Relaxed surfaces of CaSnN2 (R-3m)

Miller indices refer to the conventional cell with roughly a = 3.3 Å, c = 16.1 Å. A slab's termination, or an adsorbate's site, needn't be the most stable one. Unless it was free, the lattice is the bulk crystal's, which may come from another functional.

A (10-14) slab (7 Ca, 14 N and 7 Sn atoms), relaxed in r2SCAN:
28
Lattice="3.3081 0 0 0 6.7062 0 0 0 29.3508" pbc="T T F"
Ca 1.654 1.796 7.453
N 0 3.654 7.532
Sn 1.654 5.109 7.729
N 0 6.656 7.692
N 1.654 5.263 9.905
Sn 0 0.103 9.955
N 1.654 1.61 10.02
Ca 0 3.408 9.965
N 0 0.204 12.213
Sn 1.654 1.722 12.323
Ca 1.654 5.076 12.314
N 0 3.249 12.424
N 1.654 1.821 14.576
Ca 0 0 14.675
Sn 0 3.353 14.675
N 1.654 4.885 14.775
N 0 3.457 16.926
Ca 1.654 1.63 17.037
Sn 1.654 4.984 17.028
N 0 6.502 17.138
N 1.654 5.096 19.331
N 1.654 1.443 19.446
Ca 0 3.298 19.386
Sn 0 6.603 19.396
Sn 1.654 1.597 21.621
N 0 0.05 21.659
N 0 3.053 21.819
Ca 1.654 4.911 21.897
